Relaxed structures: R-3m CuAlO2(01-12) on Fm-3m PbS(100)

2 cells of CuAlO2(01-12) on 2 of PbS(100), with [01-1-1] along [001]; the film is strained by +4.9% and +1.1% in the plane and −1.6% along its normal. The learned potential PET-MAD placed the film on the substrate, for up to three pairs of terminations. DFT then relaxed up to 6 Å on each side of the interface, with the rest of the substrate held and the rest of the film rigid, and the same atoms of each slab alone.

The interface (16 Al, 16 Cu, 32 O, 16 Pb and 16 S atoms), relaxed in r2SCAN+rVV10:
96
Lattice="4.2033 4.2033 0 -4.2033 4.2033 0 0 0 53.76" pbc="T T F"
S 0.006 0.008 6.841
Pb -2.097 2.104 6.794
S 0.006 4.211 6.841
Pb -2.097 6.307 6.794
S -2.096 2.099 9.572
Pb -4.201 4.201 9.616
Pb 0.003 4.201 9.616
S -2.096 6.302 9.572
S 0 0 12.725
Pb -2.102 2.102 12.725
Pb 2.102 2.102 12.725
S 0 4.203 12.725
Pb 0 0 15.697
S -2.102 2.102 15.697
S 2.102 2.102 15.697
Pb 0 4.203 15.697
S 0 0 18.669
Pb -2.102 2.102 18.669
Pb 2.102 2.102 18.669
S 0 4.203 18.669
Pb 0 0 21.641
S -2.102 2.102 21.641
S 2.102 2.102 21.641
Pb 0 4.203 21.641
S 0.014 0.044 24.723
Pb 2.095 2.13 24.68
S -0.054 4.202 24.695
Pb 2.087 6.311 24.679
S 2.139 2.244 27.403
Pb -0.036 8.318 27.451
Pb -0.057 4.099 27.678
S 1.941 6.316 27.658
O -0.068 2.278 29.928
O -2.191 4.375 29.923
Al -1.892 2.565 30.282
Cu -0.941 5.675 30.335
Al 0.286 0.541 30.44
Cu 1.228 3.519 30.375
O 2.514 4.83 30.723
O 0.365 6.961 30.717
O 0.422 0.674 32.236
O -1.7 2.759 32.154
Cu -0.423 4.041 32.629
Al 2.732 5.106 32.613
Al 0.644 7.186 32.609
Cu 1.701 1.95 32.686
O 2.974 3.23 33.089
O 0.859 5.317 33.084
O -1.176 1.19 34.444
O -3.268 3.281 34.443
Cu 0.11 2.466 34.93
Al 3.262 3.518 34.929
Cu -1.992 4.568 34.93
Al 1.16 5.619 34.929
O 1.388 3.756 35.432
O -0.714 5.857 35.432
O 3.597 3.844 36.746
O 1.495 5.946 36.746
Cu 0.673 0.927 37.25
Cu -1.429 3.029 37.25
Al 1.723 4.08 37.249
Al -0.379 6.182 37.249
O 1.951 2.217 37.752
O -0.151 4.318 37.752
O 2.058 4.407 39.066
O -0.044 6.509 39.066
Cu -0.866 1.49 39.57
Al 2.286 2.541 39.569
Cu -2.968 3.592 39.57
Al 0.184 4.643 39.569
O 0.411 2.779 40.072
O -1.69 4.881 40.072
O 2.62 2.868 41.386
O 0.519 4.97 41.386
Al 0.747 3.104 41.889
Cu 3.9 4.154 41.89
Al -1.355 5.205 41.889
Cu 1.798 6.256 41.89
O 0.977 1.234 42.376
O -1.125 3.336 42.376
O 1.039 3.397 43.73
O -1.063 5.499 43.73
Al 1.276 1.533 44.215
Al -0.826 3.635 44.215
Cu 2.315 4.67 44.173
Cu 0.213 6.772 44.173
O -0.609 1.749 44.62
O -2.711 3.851 44.62
O 1.518 1.775 46.114
O -0.584 3.877 46.114
Al -0.475 1.884 46.44
Al -2.576 3.986 46.44
Cu 2.826 3.08 46.5
Cu 0.724 5.182 46.5
O -0.102 0.155 46.963
O -2.203 2.257 46.963

The strained slab of R-3m CuAlO2(01-12) alone (16 Al, 16 Cu and 32 O atoms), relaxed in r2SCAN+rVV10:
64
Lattice="4.2033 4.2033 0 -4.2033 4.2033 0 0 0 30.24" pbc="T T F"
O -0.109 2.254 6.575
O -2.211 4.356 6.575
Cu 1.166 3.529 7.05
Cu -0.936 5.631 7.05
Al 0.266 0.528 7.101
Al -1.835 2.629 7.1
O 2.475 4.838 7.418
O 0.374 6.94 7.418
O 0.402 0.664 8.912
O -1.699 2.766 8.911
Al 2.719 5.083 9.316
Al 0.618 7.185 9.316
Cu 1.682 1.944 9.366
Cu -0.42 4.045 9.366
O 2.958 3.221 9.797
O 0.857 5.323 9.797
O -1.181 1.181 11.151
O -3.283 3.283 11.151
Cu 0.1 2.464 11.64
Al 3.252 3.515 11.639
Cu -2.002 4.566 11.64
Al 1.151 5.617 11.639
O 1.378 3.753 12.142
O -0.724 5.855 12.142
O 3.587 3.842 13.456
O 1.485 5.944 13.456
Cu 0.663 0.925 13.96
Cu -1.439 3.026 13.96
Al 1.713 4.078 13.959
Al -0.388 6.179 13.959
O 1.941 2.214 14.462
O -0.161 4.316 14.462
O 2.048 4.404 15.776
O -0.054 6.506 15.776
Cu -0.876 1.487 16.28
Al 2.276 2.539 16.279
Cu -2.978 3.589 16.28
Al 0.174 4.64 16.279
O 0.402 2.777 16.782
O -1.7 4.878 16.782
O 2.61 2.865 18.096
O 0.509 4.967 18.096
Al 0.737 3.101 18.599
Cu 3.89 4.152 18.6
Al -1.365 5.203 18.599
Cu 1.788 6.253 18.6
O 0.967 1.232 19.087
O -1.134 3.333 19.087
O 1.029 3.395 20.44
O -1.073 5.496 20.44
Al 1.266 1.531 20.925
Al -0.836 3.633 20.925
Cu 2.305 4.668 20.884
Cu 0.204 6.769 20.884
O -0.619 1.747 21.33
O -2.721 3.848 21.33
O 1.508 1.772 22.825
O -0.594 3.874 22.825
Al -0.485 1.882 23.15
Cu 2.816 3.078 23.21
Al -2.586 3.983 23.15
Cu 0.714 5.179 23.21
O -0.112 0.153 23.673
O -2.213 2.254 23.673
